Relaxed structures from a DFT study of an adlayer of atomic N on Si-terminated MnP-type RhSi(011) (axes b < a < c)

They can include metastable forms and reference structures, such as a clean host or a free molecule. Learned potentials proposed many of the starting structures, and made any amorphous part.

A slab (NRh48Si48), relaxed in rev-vdW-DF2 with the first 48 atoms held:
97
Lattice="13.2151 0 0 -5.5688 11.9845 0 0 0 22.5" pbc="T T F"
Si 12.645 1.027 6
Si 5.431 1.414 6
Si 7.949 4.023 6
Si 0.735 4.41 6
Si 3.253 7.019 6
Si 9.255 7.406 6
Si -1.443 10.016 6
Si 4.559 10.403 6
Rh 10.353 0.718 6.726
Rh 1.421 2.201 6.726
Rh 5.657 3.714 6.726
Rh 9.94 5.197 6.726
Rh 0.961 6.71 6.726
Rh 5.244 8.194 6.726
Rh -3.735 9.707 6.726
Rh 0.548 11.19 6.726
Rh 3.475 0.243 6.992
Rh 7.711 1.756 6.992
Rh -1.221 3.239 6.992
Rh 3.015 4.752 6.992
Rh 7.298 6.235 6.992
Rh -1.681 7.748 6.992
Rh 2.602 9.231 6.992
Rh 6.838 10.744 6.992
Si 3.701 2.543 7.718
Si 9.702 2.93 7.718
Si -0.995 5.539 7.718
Si 5.006 5.926 7.718
Si 7.524 8.535 7.718
Si 0.31 8.922 7.718
Si 2.828 11.531 7.718
Si -4.386 11.918 7.718
Si 0.161 2.173 8.795
Si 6.162 2.559 8.795
Si 8.68 5.169 8.795
Si 1.466 5.556 8.795
Si 3.984 8.165 8.795
Si -3.23 8.552 8.795
Si -0.712 11.161 8.795
Si 5.289 11.548 8.795
Rh 6.848 0.35 9.521
Rh 11.084 1.863 9.521
Rh 2.152 3.346 9.521
Rh 6.388 4.859 9.521
Rh -2.544 6.343 9.521
Rh 1.692 7.856 9.521
Rh 5.975 9.339 9.521
Rh -3.004 10.852 9.521
Rh 4.237 1.398 9.703
Rh 8.44 2.921 9.737
Rh -0.469 4.393 9.729
Rh -0.952 8.914 9.74
Rh 3.359 10.388 9.729
Rh 7.56 11.906 9.736
Rh 3.744 5.903 9.76
Rh 8.051 7.41 9.752
Si 1.938 1.106 10.376
Si 9.116 0.709 10.487
Si 4.408 3.699 10.514
Si 10.445 4.089 10.476
Si -0.265 6.7 10.483
Si 5.756 7.079 10.492
Si 1.072 10.066 10.463
Si 8.238 9.7 10.557
Si 5.628 0.474 11.621
Si 11.671 0.774 11.646
Si 0.95 3.428 11.677
Si 7.004 3.805 11.673
Si 9.443 6.51 11.684
Si 2.336 6.751 11.686
Si 4.781 9.468 11.674
Si -2.406 9.79 11.671
Rh 3.328 0.177 12.088
Rh -1.379 3.166 12.233
Rh 2.46 9.15 12.247
Rh 0.686 1.114 12.339
Rh 7.708 1.591 12.274
Rh 7.156 6.192 12.292
Rh -1.668 7.584 12.278
Rh 2.982 4.525 12.359
Rh 6.857 10.574 12.365
Rh 4.997 2.627 12.512
Rh 9.237 4.18 12.495
Rh 0.327 5.624 12.493
Rh 4.553 7.159 12.515
Rh -0.151 10.146 12.464
Rh 4.136 11.636 12.518
Rh 8.895 8.703 12.63
Si 9.935 1.967 13.046
Si -1.98 5.344 13.028
Si 0.567 7.938 13.033
Si 1.833 11.327 13.022
Si 5.246 4.941 13.055
Si 6.54 8.351 13.088
Si 2.697 2.178 13.287
Si -4.15 11.03 13.3
N 2.133 0.559 13.944

A slab (NRh48Si48), relaxed in rev-vdW-DF2 with the first 48 atoms held:
97
Lattice="13.2151 0 0 -5.5688 11.9845 0 0 0 22.5" pbc="T T F"
Si 12.645 1.027 6
Si 5.431 1.414 6
Si 7.949 4.023 6
Si 0.735 4.41 6
Si 3.253 7.019 6
Si 9.255 7.406 6
Si -1.443 10.016 6
Si 4.559 10.403 6
Rh 10.353 0.718 6.726
Rh 1.421 2.201 6.726
Rh 5.657 3.714 6.726
Rh 9.94 5.197 6.726
Rh 0.961 6.71 6.726
Rh 5.244 8.194 6.726
Rh -3.735 9.707 6.726
Rh 0.548 11.19 6.726
Rh 3.475 0.243 6.992
Rh 7.711 1.756 6.992
Rh -1.221 3.239 6.992
Rh 3.015 4.752 6.992
Rh 7.298 6.235 6.992
Rh -1.681 7.748 6.992
Rh 2.602 9.231 6.992
Rh 6.838 10.744 6.992
Si 3.701 2.543 7.718
Si 9.702 2.93 7.718
Si -0.995 5.539 7.718
Si 5.006 5.926 7.718
Si 7.524 8.535 7.718
Si 0.31 8.922 7.718
Si 2.828 11.531 7.718
Si -4.386 11.918 7.718
Si 0.161 2.173 8.795
Si 6.162 2.559 8.795
Si 8.68 5.169 8.795
Si 1.466 5.556 8.795
Si 3.984 8.165 8.795
Si -3.23 8.552 8.795
Si -0.712 11.161 8.795
Si 5.289 11.548 8.795
Rh 6.848 0.35 9.521
Rh 11.084 1.863 9.521
Rh 2.152 3.346 9.521
Rh 6.388 4.859 9.521
Rh -2.544 6.343 9.521
Rh 1.692 7.856 9.521
Rh 5.975 9.339 9.521
Rh -3.004 10.852 9.521
Rh 8.444 2.928 9.729
Rh -0.469 4.396 9.731
Rh 3.745 5.922 9.732
Rh 8.04 7.39 9.73
Rh -0.951 8.911 9.731
Rh 3.347 10.383 9.73
Rh 7.569 11.905 9.735
Rh 4.232 1.421 9.755
Si 9.137 0.703 10.475
Si 1.925 1.089 10.484
Si 4.42 3.731 10.51
Si 10.461 4.08 10.463
Si -0.272 6.706 10.483
Si 5.759 7.064 10.5
Si 8.256 9.692 10.492
Si 1.053 10.068 10.487
Si 5.62 0.433 11.641
Si 9.45 6.504 11.643
Si 2.315 6.799 11.635
Si 4.758 9.485 11.649
Si 11.719 0.802 11.667
Si 0.919 3.46 11.655
Si 7.01 3.809 11.696
Si -2.373 9.8 11.668
Rh 7.717 1.562 12.223
Rh 3.323 0.185 12.274
Rh -1.372 3.177 12.261
Rh 2.994 4.578 12.285
Rh 7.178 6.201 12.262
Rh -1.671 7.594 12.277
Rh 2.452 9.176 12.264
Rh 6.851 10.575 12.275
Rh 0.726 1.18 12.515
Rh 5.019 2.571 12.465
Rh 9.258 4.2 12.463
Rh 0.317 5.644 12.497
Rh 4.541 7.217 12.512
Rh 8.847 8.655 12.535
Rh -0.146 10.166 12.522
Rh 4.152 11.639 12.518
Si 9.945 1.968 13.009
Si -1.971 5.361 13.038
Si 0.566 7.945 13.045
Si -4.132 10.953 13.049
Si 2.716 2.352 13.077
Si 6.547 8.347 13.089
Si 1.852 11.333 13.063
N 6.244 4.192 13.296
Si 4.87 5.162 13.507

A slab (NRh48Si48), relaxed in rev-vdW-DF2 with the first 48 atoms held:
97
Lattice="13.2151 0 0 -5.5688 11.9845 0 0 0 22.5" pbc="T T F"
Si 12.645 1.027 6
Si 5.431 1.414 6
Si 7.949 4.023 6
Si 0.735 4.41 6
Si 3.253 7.019 6
Si 9.255 7.406 6
Si -1.443 10.016 6
Si 4.559 10.403 6
Rh 10.353 0.718 6.726
Rh 1.421 2.201 6.726
Rh 5.657 3.714 6.726
Rh 9.94 5.197 6.726
Rh 0.961 6.71 6.726
Rh 5.244 8.194 6.726
Rh -3.735 9.707 6.726
Rh 0.548 11.19 6.726
Rh 3.475 0.243 6.992
Rh 7.711 1.756 6.992
Rh -1.221 3.239 6.992
Rh 3.015 4.752 6.992
Rh 7.298 6.235 6.992
Rh -1.681 7.748 6.992
Rh 2.602 9.231 6.992
Rh 6.838 10.744 6.992
Si 3.701 2.543 7.718
Si 9.702 2.93 7.718
Si -0.995 5.539 7.718
Si 5.006 5.926 7.718
Si 7.524 8.535 7.718
Si 0.31 8.922 7.718
Si 2.828 11.531 7.718
Si -4.386 11.918 7.718
Si 0.161 2.173 8.795
Si 6.162 2.559 8.795
Si 8.68 5.169 8.795
Si 1.466 5.556 8.795
Si 3.984 8.165 8.795
Si -3.23 8.552 8.795
Si -0.712 11.161 8.795
Si 5.289 11.548 8.795
Rh 6.848 0.35 9.521
Rh 11.084 1.863 9.521
Rh 2.152 3.346 9.521
Rh 6.388 4.859 9.521
Rh -2.544 6.343 9.521
Rh 1.692 7.856 9.521
Rh 5.975 9.339 9.521
Rh -3.004 10.852 9.521
Rh 4.227 1.399 9.731
Rh 8.441 2.926 9.732
Rh -0.479 4.393 9.731
Rh 3.745 5.915 9.732
Rh 8.043 7.387 9.73
Rh -0.95 8.909 9.736
Rh 7.572 11.916 9.73
Rh 3.36 10.409 9.754
Si 9.114 0.735 10.509
Si 1.942 1.084 10.463
Si 4.424 3.71 10.483
Si 10.455 4.067 10.501
Si -0.263 6.696 10.492
Si 5.749 7.072 10.487
Si 8.265 9.691 10.476
Si 1.052 10.077 10.485
Si 0.93 3.507 11.643
Si 7.011 3.802 11.635
Si 9.454 6.487 11.649
Si 4.748 9.421 11.641
Si 5.615 0.464 11.654
Si 11.707 0.811 11.696
Si 2.322 6.803 11.668
Si -2.369 9.79 11.667
Rh 6.844 10.549 12.223
Rh 3.324 0.18 12.261
Rh 7.69 1.581 12.287
Rh -1.343 3.203 12.265
Rh 3.024 4.597 12.277
Rh 7.147 6.179 12.263
Rh -1.669 7.578 12.275
Rh 2.45 9.173 12.273
Rh 0.739 1.203 12.464
Rh 5.013 2.648 12.498
Rh 9.237 4.221 12.513
Rh 0.327 5.659 12.534
Rh 4.549 7.17 12.521
Rh 8.848 8.641 12.518
Rh -0.146 10.168 12.515
Rh 4.148 11.56 12.464
Si 2.725 2.365 13.038
Si 5.261 4.948 13.045
Si 0.564 7.957 13.048
Si -4.142 10.955 13.01
Si -1.971 5.35 13.089
Si 6.548 8.335 13.062
Si 1.845 11.339 13.078
N 10.94 1.195 13.296
Si 9.566 2.165 13.509

A slab (N4Rh48Si48), relaxed in rev-vdW-DF2 with the first 48 atoms held:
100
Lattice="13.2151 0 0 -5.5688 11.9845 0 0 0 22.5" pbc="T T F"
Si 12.645 1.027 6
Si 5.431 1.414 6
Si 7.949 4.023 6
Si 0.735 4.41 6
Si 3.253 7.019 6
Si 9.255 7.406 6
Si -1.443 10.016 6
Si 4.559 10.403 6
Rh 10.353 0.718 6.726
Rh 1.421 2.201 6.726
Rh 5.657 3.714 6.726
Rh 9.94 5.197 6.726
Rh 0.961 6.71 6.726
Rh 5.244 8.194 6.726
Rh -3.735 9.707 6.726
Rh 0.548 11.19 6.726
Rh 3.475 0.243 6.992
Rh 7.711 1.756 6.992
Rh -1.221 3.239 6.992
Rh 3.015 4.752 6.992
Rh 7.298 6.235 6.992
Rh -1.681 7.748 6.992
Rh 2.602 9.231 6.992
Rh 6.838 10.744 6.992
Si 3.701 2.543 7.718
Si 9.702 2.93 7.718
Si -0.995 5.539 7.718
Si 5.006 5.926 7.718
Si 7.524 8.535 7.718
Si 0.31 8.922 7.718
Si 2.828 11.531 7.718
Si -4.386 11.918 7.718
Si 0.161 2.173 8.795
Si 6.162 2.559 8.795
Si 8.68 5.169 8.795
Si 1.466 5.556 8.795
Si 3.984 8.165 8.795
Si -3.23 8.552 8.795
Si -0.712 11.161 8.795
Si 5.289 11.548 8.795
Rh 6.848 0.35 9.521
Rh 11.084 1.863 9.521
Rh 2.152 3.346 9.521
Rh 6.388 4.859 9.521
Rh -2.544 6.343 9.521
Rh 1.692 7.856 9.521
Rh 5.975 9.339 9.521
Rh -3.004 10.852 9.521
Rh 4.231 1.401 9.729
Rh 8.443 2.932 9.732
Rh -0.481 4.391 9.731
Rh 3.746 5.91 9.735
Rh 3.358 10.394 9.743
Rh 7.577 11.924 9.743
Rh 8.052 7.407 9.77
Rh -0.934 8.926 9.761
Si 9.157 0.711 10.441
Si 1.928 1.108 10.421
Si 4.412 3.706 10.526
Si 10.444 4.071 10.524
Si -0.27 6.702 10.471
Si 5.747 7.074 10.485
Si 8.247 9.704 10.501
Si 1.076 10.067 10.496
Si 5.604 0.464 11.601
Si 6.982 3.784 11.633
Si 4.748 9.463 11.649
Si -2.417 9.757 11.636
Si 11.699 0.827 11.697
Si 0.953 3.48 11.687
Si 9.44 6.427 11.675
Si 2.324 6.822 11.653
Rh 3.312 0.099 12.102
Rh 7.661 1.546 12.085
Rh -1.343 3.174 12.246
Rh 3.006 4.637 12.282
Rh 7.128 6.163 12.271
Rh -1.69 7.577 12.273
Rh 2.449 9.204 12.317
Rh 6.858 10.581 12.277
Rh 0.752 1.143 12.453
Rh 0.314 5.665 12.486
Rh 4.541 7.17 12.52
Rh -0.155 10.183 12.521
Rh 4.126 11.624 12.491
Rh 4.979 2.665 12.557
Rh 9.229 4.136 12.566
Rh 8.852 8.634 12.558
Si 0.552 7.954 13.049
Si 5.227 4.941 13.107
Si -2.002 5.32 13.095
Si 6.524 8.338 13.054
N 10.88 1.32 13.236
N 1.768 2.925 13.203
Si -4.193 10.873 13.275
Si 1.793 11.297 13.276
Si 9.365 2.019 13.733
Si 3.028 1.863 13.784
N 2.155 0.259 13.986
N 8.268 0.586 14.017

A slab (N4Rh48Si48), relaxed in rev-vdW-DF2 with the first 48 atoms held:
100
Lattice="13.2151 0 0 -5.5688 11.9845 0 0 0 22.5" pbc="T T F"
Si 12.645 1.027 6
Si 5.431 1.414 6
Si 7.949 4.023 6
Si 0.735 4.41 6
Si 3.253 7.019 6
Si 9.255 7.406 6
Si -1.443 10.016 6
Si 4.559 10.403 6
Rh 10.353 0.718 6.726
Rh 1.421 2.201 6.726
Rh 5.657 3.714 6.726
Rh 9.94 5.197 6.726
Rh 0.961 6.71 6.726
Rh 5.244 8.194 6.726
Rh -3.735 9.707 6.726
Rh 0.548 11.19 6.726
Rh 3.475 0.243 6.992
Rh 7.711 1.756 6.992
Rh -1.221 3.239 6.992
Rh 3.015 4.752 6.992
Rh 7.298 6.235 6.992
Rh -1.681 7.748 6.992
Rh 2.602 9.231 6.992
Rh 6.838 10.744 6.992
Si 3.701 2.543 7.718
Si 9.702 2.93 7.718
Si -0.995 5.539 7.718
Si 5.006 5.926 7.718
Si 7.524 8.535 7.718
Si 0.31 8.922 7.718
Si 2.828 11.531 7.718
Si -4.386 11.918 7.718
Si 0.161 2.173 8.795
Si 6.162 2.559 8.795
Si 8.68 5.169 8.795
Si 1.466 5.556 8.795
Si 3.984 8.165 8.795
Si -3.23 8.552 8.795
Si -0.712 11.161 8.795
Si 5.289 11.548 8.795
Rh 6.848 0.35 9.521
Rh 11.084 1.863 9.521
Rh 2.152 3.346 9.521
Rh 6.388 4.859 9.521
Rh -2.544 6.343 9.521
Rh 1.692 7.856 9.521
Rh 5.975 9.339 9.521
Rh -3.004 10.852 9.521
Rh 4.243 1.401 9.707
Rh -0.447 4.414 9.739
Rh 3.741 5.916 9.739
Rh 3.38 10.409 9.697
Rh 7.553 11.905 9.743
Rh 8.423 2.896 9.757
Rh 8.059 7.413 9.75
Rh -0.968 8.909 9.757
Si 1.946 1.088 10.365
Si 10.446 4.102 10.377
Si 5.751 7.074 10.448
Si 1.104 10.066 10.354
Si 4.392 3.709 10.5
Si 8.23 9.695 10.542
Si 9.074 0.694 10.591
Si -0.259 6.714 10.572
Si 5.658 0.43 11.632
Si 0.924 3.347 11.605
Si 4.777 9.512 11.642
Si -2.45 9.695 11.637
Si 11.624 0.759 11.657
Si 6.962 3.704 11.661
Si 9.48 6.432 11.697
Rh 3.325 0.128 12.06
Rh -1.417 3.127 12.076
Rh 2.506 9.223 12.094
Rh 7.149 6.148 12.217
Si 2.246 6.819 12.224
Rh 0.67 1.066 12.317
Rh 9.18 4.081 12.347
Rh 2.937 4.476 12.322
Rh -0.211 10.066 12.26
Rh -1.685 7.485 12.412
Rh 6.853 10.558 12.354
Rh 7.666 1.496 12.46
Rh 4.967 2.589 12.504
Rh 0.239 5.435 12.488
Rh 4.561 7.143 12.475
Rh 8.87 8.646 12.606
Rh 4.166 11.669 12.657
Si 5.221 4.916 12.985
Si 6.529 8.315 13.042
Si 9.924 2.008 13.311
Si 2.684 2.113 13.281
Si -2.029 5.155 13.321
Si -4.151 10.974 13.286
Si 1.81 11.194 13.277
Si 0.302 8.23 13.639
N 1.256 6.801 13.699
N 2.122 0.499 13.928
N 10.644 3.531 13.938
N 1.084 9.777 14.027

A slab (N4Rh48Si48), relaxed in rev-vdW-DF2 with the first 48 atoms held:
100
Lattice="13.2151 0 0 -5.5688 11.9845 0 0 0 22.5" pbc="T T F"
Si 12.645 1.027 6
Si 5.431 1.414 6
Si 7.949 4.023 6
Si 0.735 4.41 6
Si 3.253 7.019 6
Si 9.255 7.406 6
Si -1.443 10.016 6
Si 4.559 10.403 6
Rh 10.353 0.718 6.726
Rh 1.421 2.201 6.726
Rh 5.657 3.714 6.726
Rh 9.94 5.197 6.726
Rh 0.961 6.71 6.726
Rh 5.244 8.194 6.726
Rh -3.735 9.707 6.726
Rh 0.548 11.19 6.726
Rh 3.475 0.243 6.992
Rh 7.711 1.756 6.992
Rh -1.221 3.239 6.992
Rh 3.015 4.752 6.992
Rh 7.298 6.235 6.992
Rh -1.681 7.748 6.992
Rh 2.602 9.231 6.992
Rh 6.838 10.744 6.992
Si 3.701 2.543 7.718
Si 9.702 2.93 7.718
Si -0.995 5.539 7.718
Si 5.006 5.926 7.718
Si 7.524 8.535 7.718
Si 0.31 8.922 7.718
Si 2.828 11.531 7.718
Si -4.386 11.918 7.718
Si 0.161 2.173 8.795
Si 6.162 2.559 8.795
Si 8.68 5.169 8.795
Si 1.466 5.556 8.795
Si 3.984 8.165 8.795
Si -3.23 8.552 8.795
Si -0.712 11.161 8.795
Si 5.289 11.548 8.795
Rh 6.848 0.35 9.521
Rh 11.084 1.863 9.521
Rh 2.152 3.346 9.521
Rh 6.388 4.859 9.521
Rh -2.544 6.343 9.521
Rh 1.692 7.856 9.521
Rh 5.975 9.339 9.521
Rh -3.004 10.852 9.521
Rh 4.23 1.398 9.724
Rh -0.452 4.391 9.742
Rh 3.749 5.902 9.73
Rh -0.958 8.934 9.677
Rh 7.573 11.916 9.739
Rh 8.447 2.933 9.752
Rh 8.068 7.41 9.761
Rh 3.346 10.376 9.768
Si -0.276 6.743 10.345
Si 1.921 1.1 10.434
Si 9.131 0.707 10.482
Si 4.41 3.687 10.53
Si 10.456 4.094 10.52
Si 5.753 7.072 10.479
Si 8.231 9.706 10.492
Si 1.063 10.049 10.494
Si 5.613 0.471 11.634
Si 6.908 3.736 11.627
Si 2.312 6.794 11.636
Si -2.411 9.775 11.596
Si 11.707 0.808 11.652
Si 0.933 3.372 11.682
Si 4.724 9.442 11.686
Si 9.523 6.43 11.968
Rh 3.314 0.094 12.089
Rh -1.614 7.654 12.075
Rh 3.001 4.597 12.241
Rh 0.32 5.568 12.235
Rh 7.106 6.127 12.238
Rh 7.705 1.543 12.253
Rh -1.432 3.175 12.301
Rh 2.41 9.089 12.343
Rh 6.851 10.579 12.299
Rh 9.093 4.042 12.448
Rh 0.723 1.099 12.479
Rh 4.529 7.139 12.514
Rh 8.856 8.66 12.536
Rh -0.152 10.136 12.488
Rh 4.143 11.619 12.505
Rh 4.979 2.629 12.585
Si 6.516 8.33 13.016
Si 1.818 11.32 13.035
Si 9.928 1.922 13.115
Si 5.194 4.921 13.111
N 1.744 2.892 13.212
Si 0.459 7.893 13.257
Si -4.193 10.87 13.3
Si -1.614 5.296 13.542
N 9.904 5.593 13.522
Si 3.011 1.833 13.758
N 2.185 0.224 14.025
N -0.53 6.629 13.991

A slab (N4Rh48Si48), relaxed in rev-vdW-DF2 with the first 48 atoms held:
100
Lattice="13.2151 0 0 -5.5688 11.9845 0 0 0 22.5" pbc="T T F"
Si 12.645 1.027 6
Si 5.431 1.414 6
Si 7.949 4.023 6
Si 0.735 4.41 6
Si 3.253 7.019 6
Si 9.255 7.406 6
Si -1.443 10.016 6
Si 4.559 10.403 6
Rh 10.353 0.718 6.726
Rh 1.421 2.201 6.726
Rh 5.657 3.714 6.726
Rh 9.94 5.197 6.726
Rh 0.961 6.71 6.726
Rh 5.244 8.194 6.726
Rh -3.735 9.707 6.726
Rh 0.548 11.19 6.726
Rh 3.475 0.243 6.992
Rh 7.711 1.756 6.992
Rh -1.221 3.239 6.992
Rh 3.015 4.752 6.992
Rh 7.298 6.235 6.992
Rh -1.681 7.748 6.992
Rh 2.602 9.231 6.992
Rh 6.838 10.744 6.992
Si 3.701 2.543 7.718
Si 9.702 2.93 7.718
Si -0.995 5.539 7.718
Si 5.006 5.926 7.718
Si 7.524 8.535 7.718
Si 0.31 8.922 7.718
Si 2.828 11.531 7.718
Si -4.386 11.918 7.718
Si 0.161 2.173 8.795
Si 6.162 2.559 8.795
Si 8.68 5.169 8.795
Si 1.466 5.556 8.795
Si 3.984 8.165 8.795
Si -3.23 8.552 8.795
Si -0.712 11.161 8.795
Si 5.289 11.548 8.795
Rh 6.848 0.35 9.521
Rh 11.084 1.863 9.521
Rh 2.152 3.346 9.521
Rh 6.388 4.859 9.521
Rh -2.544 6.343 9.521
Rh 1.692 7.856 9.521
Rh 5.975 9.339 9.521
Rh -3.004 10.852 9.521
Rh 4.245 1.409 9.741
Rh 8.436 2.942 9.678
Rh 3.745 5.909 9.734
Rh -0.944 8.919 9.738
Rh 3.372 10.386 9.749
Rh 7.577 11.915 9.737
Rh -0.48 4.385 9.763
Rh 8.049 7.404 9.766
Si 9.127 0.744 10.363
Si 1.92 1.109 10.439
Si 4.409 3.706 10.526
Si 10.44 4.062 10.508
Si -0.264 6.704 10.469
Si 5.747 7.062 10.492
Si 8.23 9.698 10.501
Si 1.079 10.075 10.505
Si 11.689 0.789 11.637
Si 6.98 3.808 11.622
Si 4.736 9.384 11.638
Si -2.476 9.709 11.588
Si 0.93 3.449 11.702
Si 9.432 6.438 11.676
Si 2.322 6.829 11.658
Si 5.682 0.489 11.887
Rh 3.289 0.069 12.059
Rh 7.807 1.668 12.076
Rh -1.418 3.085 12.318
Rh 2.995 4.634 12.276
Rh 7.131 6.167 12.284
Rh -1.699 7.54 12.256
Rh 2.397 9.192 12.348
Rh 6.87 10.573 12.281
Rh 4.154 11.556 12.287
Rh -0.288 10.034 12.409
Rh 0.701 1.136 12.489
Rh 9.228 4.15 12.527
Rh 0.319 5.645 12.472
Rh 4.534 7.146 12.534
Rh 4.984 2.68 12.566
Rh 8.843 8.627 12.56
Si -2.003 5.329 13.044
Si 5.227 4.944 13.121
Si 0.538 7.932 13.104
Si 6.508 8.347 13.083
N 1.73 2.901 13.222
Si 9.846 1.905 13.288
Si -4.185 10.868 13.275
N 0.469 11.616 13.444
Si 2.169 11.334 13.507
Si 3.024 1.845 13.718
N 2.193 0.24 13.979
N 8.803 0.678 14.011

A slab (N8Rh48Si48), relaxed in rev-vdW-DF2 with the first 48 atoms held:
104
Lattice="13.2151 0 0 -5.5688 11.9845 0 0 0 22.5" pbc="T T F"
Si 12.645 1.027 6
Si 5.431 1.414 6
Si 7.949 4.023 6
Si 0.735 4.41 6
Si 3.253 7.019 6
Si 9.255 7.406 6
Si -1.443 10.016 6
Si 4.559 10.403 6
Rh 10.353 0.718 6.726
Rh 1.421 2.201 6.726
Rh 5.657 3.714 6.726
Rh 9.94 5.197 6.726
Rh 0.961 6.71 6.726
Rh 5.244 8.194 6.726
Rh -3.735 9.707 6.726
Rh 0.548 11.19 6.726
Rh 3.475 0.243 6.992
Rh 7.711 1.756 6.992
Rh -1.221 3.239 6.992
Rh 3.015 4.752 6.992
Rh 7.298 6.235 6.992
Rh -1.681 7.748 6.992
Rh 2.602 9.231 6.992
Rh 6.838 10.744 6.992
Si 3.701 2.543 7.718
Si 9.702 2.93 7.718
Si -0.995 5.539 7.718
Si 5.006 5.926 7.718
Si 7.524 8.535 7.718
Si 0.31 8.922 7.718
Si 2.828 11.531 7.718
Si -4.386 11.918 7.718
Si 0.161 2.173 8.795
Si 6.162 2.559 8.795
Si 8.68 5.169 8.795
Si 1.466 5.556 8.795
Si 3.984 8.165 8.795
Si -3.23 8.552 8.795
Si -0.712 11.161 8.795
Si 5.289 11.548 8.795
Rh 6.848 0.35 9.521
Rh 11.084 1.863 9.521
Rh 2.152 3.346 9.521
Rh 6.388 4.859 9.521
Rh -2.544 6.343 9.521
Rh 1.692 7.856 9.521
Rh 5.975 9.339 9.521
Rh -3.004 10.852 9.521
Rh 4.237 1.374 9.687
Rh 8.441 2.974 9.713
Rh 3.759 5.954 9.725
Rh -0.94 8.95 9.706
Rh 7.574 11.912 9.744
Rh -0.468 4.377 9.761
Rh 8.061 7.4 9.765
Rh 3.367 10.374 9.775
Si 9.126 0.746 10.384
Si 1.909 1.098 10.439
Si 4.392 3.77 10.382
Si -0.268 6.734 10.353
Si 10.452 4.076 10.527
Si 5.782 7.066 10.512
Si 8.213 9.692 10.522
Si 1.096 10.034 10.544
Si -2.473 9.709 11.571
Si 11.658 0.792 11.655
Si 0.864 3.356 11.69
Si 2.303 6.817 11.658
Si 4.717 9.318 11.661
Si 5.715 0.299 11.845
Si 6.745 3.732 11.779
Si 9.52 6.466 11.869
Rh 3.263 0.049 12.042
Rh 7.777 1.596 12.084
Rh 4.76 2.358 12.144
Rh 2.91 4.58 12.085
Rh -1.606 7.603 12.09
Rh 0.278 5.562 12.264
Rh 7.164 6.231 12.297
Rh 6.84 10.547 12.296
Rh 4.144 11.512 12.304
Rh 11.704 3.123 12.365
Rh 9.031 4.079 12.394
Rh 2.376 9.105 12.417
Rh -0.28 9.985 12.447
Rh 0.652 1.086 12.469
Rh 4.554 7.103 12.501
Rh 8.857 8.671 12.591
N 1.665 2.851 13.19
Si 6.488 8.333 13.159
Si 9.816 1.927 13.31
N 6.328 4.672 13.274
Si 0.477 7.849 13.327
Si -4.138 10.926 13.301
N 9.861 5.622 13.442
N 0.495 11.578 13.471
Si 4.651 4.301 13.614
Si -1.668 5.277 13.562
Si 2.186 11.274 13.571
Si 2.975 1.885 13.755
N 2.311 0.261 14.046
N 8.794 0.672 13.987
N -0.59 6.621 14.001
N 4.314 2.772 14.376

A slab (N8Rh48Si48), relaxed in rev-vdW-DF2 with the first 48 atoms held:
104
Lattice="13.2151 0 0 -5.5688 11.9845 0 0 0 22.5" pbc="T T F"
Si 12.645 1.027 6
Si 5.431 1.414 6
Si 7.949 4.023 6
Si 0.735 4.41 6
Si 3.253 7.019 6
Si 9.255 7.406 6
Si -1.443 10.016 6
Si 4.559 10.403 6
Rh 10.353 0.718 6.726
Rh 1.421 2.201 6.726
Rh 5.657 3.714 6.726
Rh 9.94 5.197 6.726
Rh 0.961 6.71 6.726
Rh 5.244 8.194 6.726
Rh -3.735 9.707 6.726
Rh 0.548 11.19 6.726
Rh 3.475 0.243 6.992
Rh 7.711 1.756 6.992
Rh -1.221 3.239 6.992
Rh 3.015 4.752 6.992
Rh 7.298 6.235 6.992
Rh -1.681 7.748 6.992
Rh 2.602 9.231 6.992
Rh 6.838 10.744 6.992
Si 3.701 2.543 7.718
Si 9.702 2.93 7.718
Si -0.995 5.539 7.718
Si 5.006 5.926 7.718
Si 7.524 8.535 7.718
Si 0.31 8.922 7.718
Si 2.828 11.531 7.718
Si -4.386 11.918 7.718
Si 0.161 2.173 8.795
Si 6.162 2.559 8.795
Si 8.68 5.169 8.795
Si 1.466 5.556 8.795
Si 3.984 8.165 8.795
Si -3.23 8.552 8.795
Si -0.712 11.161 8.795
Si 5.289 11.548 8.795
Rh 6.848 0.35 9.521
Rh 11.084 1.863 9.521
Rh 2.152 3.346 9.521
Rh 6.388 4.859 9.521
Rh -2.544 6.343 9.521
Rh 1.692 7.856 9.521
Rh 5.975 9.339 9.521
Rh -3.004 10.852 9.521
Rh 4.25 1.379 9.687
Rh 8.466 2.977 9.706
Rh 3.757 5.952 9.722
Rh 8.039 7.39 9.747
Rh -0.949 8.934 9.727
Rh 7.583 11.928 9.748
Rh -0.487 4.372 9.759
Rh 3.354 10.378 9.765
Si 9.137 0.732 10.421
Si 1.939 1.096 10.438
Si 4.4 3.775 10.392
Si -0.265 6.721 10.364
Si 5.777 7.062 10.518
Si 8.223 9.683 10.527
Si 1.086 10.043 10.506
Si 10.42 4.073 10.626
Si 9.472 6.476 11.634
Si -2.461 9.716 11.584
Si 11.691 0.824 11.7
Si 0.908 3.408 11.684
Si 2.302 6.803 11.676
Si 4.695 9.321 11.663
Si 6.845 3.845 11.768
Si 5.768 0.291 11.88
Rh 3.325 0.064 12.049
Rh 7.712 1.693 12.014
Rh 4.835 2.384 12.146
Rh 2.954 4.604 12.115
Rh -1.688 7.542 12.119
Rh 0.253 5.583 12.302
Rh 7.237 6.303 12.339
Rh 2.366 9.035 12.309
Rh 6.861 10.56 12.279
Rh 4.162 11.489 12.321
Rh -1.425 3.205 12.377
Rh -0.254 9.934 12.423
Rh 0.721 1.125 12.465
Rh 4.592 7.107 12.517
Rh 8.871 8.673 12.615
Rh 9.209 4.287 12.733
N 10.87 1.279 13.213
N 1.717 2.88 13.184
Si 6.503 8.365 13.158
N 6.478 4.695 13.315
Si -1.941 5.385 13.333
Si 0.46 7.813 13.334
Si -4.098 10.941 13.284
N 0.557 11.439 13.446
Si 9.404 2.077 13.639
Si 4.765 4.338 13.612
Si 3.043 1.921 13.73
Si 2.244 11.775 13.666
N -0.786 6.628 13.934
N 2.318 0.31 14.018
N 4.384 2.807 14.351
N 8.171 1.244 14.49
